Relaxed crystal structures

ScMoN2 (Pnma), no spin, relaxed in r2SCAN:
{"group": "Pnma", "cell": {"a": 5.485, "b": 3.042, "c": 10.212}, "sites": [["Sc", "4c", 0.079, 0.25, 0.1468], ["Mo", "4c", 0.4285, 0.25, 0.9061], ["N", "4c", 0.1586, 0.25, 0.7545], ["N", "4c", 0.2754, 0.25, 0.4982]]}

La3Nb2N6 (I4/mmm), no spin, relaxed in r2SCAN:
{"group": "I4/mmm", "cell": {"a": 4.077, "c": 20.136}, "sites": [["La", "2b", 0, 0, 0.5], ["La", "4e", 0, 0, 0.3202], ["Nb", "4e", 0, 0, 0.1017], ["N", "8g", 0, 0.5, 0.0853], ["N", "4e", 0, 0, 0.1982]]}

Th2MoN3 (Immm), relaxed in r2SCAN:
{"group": "Immm", "cell": {"a": 3.912, "b": 3.528, "c": 13.213}, "sites": [["Th", "4i", 0, 0, 0.3514], ["Mo", "2a", 0, 0, 0], ["N", "4i", 0, 0, 0.1687], ["N", "2b", 0.5, 0, 0]]}

Sc3Mo4N8 (P63/mmc), relaxed in r2SCAN:
{"group": "P6_3/mmc", "cell": {"a": 5.903, "c": 10.603}, "sites": [["Sc", "6g", 0.5, 0, 0], ["Mo", "2c", "1/3", "2/3", 0.25], ["Mo", "6h", 0.8362, 0.6724, 0.25], ["N", "12k", 0.1685, 0.337, 0.1304], ["N", "4f", "1/3", "2/3", 0.6277]]}

Mg3Mo4N8 (P63/mmc), relaxed in r2SCAN:
{"group": "P6_3/mmc", "cell": {"a": 5.806, "c": 10.53}, "sites": [["Mg", "6g", 0.5, 0, 0], ["Mo", "2c", "1/3", "2/3", 0.25], ["Mo", "6h", 0.8362, 0.6724, 0.25], ["N", "12k", 0.1691, 0.3382, 0.1328], ["N", "4f", "1/3", "2/3", 0.6294]]}

Mg18Mo18N35 (P3m1), no spin, relaxed in r2SCAN:
{"group": "P3m1", "cell": {"a": 8.731, "c": 10.5}, "sites": [["Mg", "3d", 0.2222, 0.7778, 0], ["Mg", "3d", 0.5556, 0.4444, 0.0004], ["Mg", "3d", 0.886, 0.114, -0.0015], ["Mg", "3d", 0.2222, 0.7778, 0.499], ["Mg", "3d", 0.5557, 0.4443, 0.4991], ["Mg", "3d", 0.8893, 0.1107, 0.4982], ["Mo", "3d", 0.1124, 0.8876, 0.2493], ["Mo", "3d", 0.4445, 0.5555, 0.2494], ["Mo", "3d", 0.7784, 0.2216, 0.2492], ["Mo", "1a", 0, 0, 0.7497], ["Mo", "1b", "1/3", "2/3", 0.7498], ["Mo", "1c", "2/3", "1/3", 0.7496], ["Mo", "6e", 0.3333, 0.0001, 0.7497], ["N", "1b", "1/3", "2/3", 0.1268], ["N", "1c", "2/3", "1/3", 0.1266], ["N", "6e", 0.3319, -0.0001, 0.1263], ["N", "1a", 0, 0, 0.3695], ["N", "1b", "1/3", "2/3", 0.3722], ["N", "1c", "2/3", "1/3", 0.3712], ["N", "6e", 0.334, 0.0005, 0.3727], ["N", "3d", 0.111, 0.889, 0.627], ["N", "3d", 0.4444, 0.5556, 0.6271], ["N", "3d", 0.7778, 0.2222, 0.6269], ["N", "3d", 0.1104, 0.8896, 0.8735], ["N", "3d", 0.4445, 0.5555, 0.8724], ["N", "3d", 0.7774, 0.2226, 0.8721]]}

MnMoN2 (P63/mmc), relaxed in r2SCAN:
{"group": "P6_3/mmc", "cell": {"a": 2.927, "c": 10.762}, "sites": [["Mn", "2a", 0, 0, 0], ["Mo", "2d", "1/3", "2/3", 0.75], ["N", "4f", "1/3", "2/3", 0.1303]]}
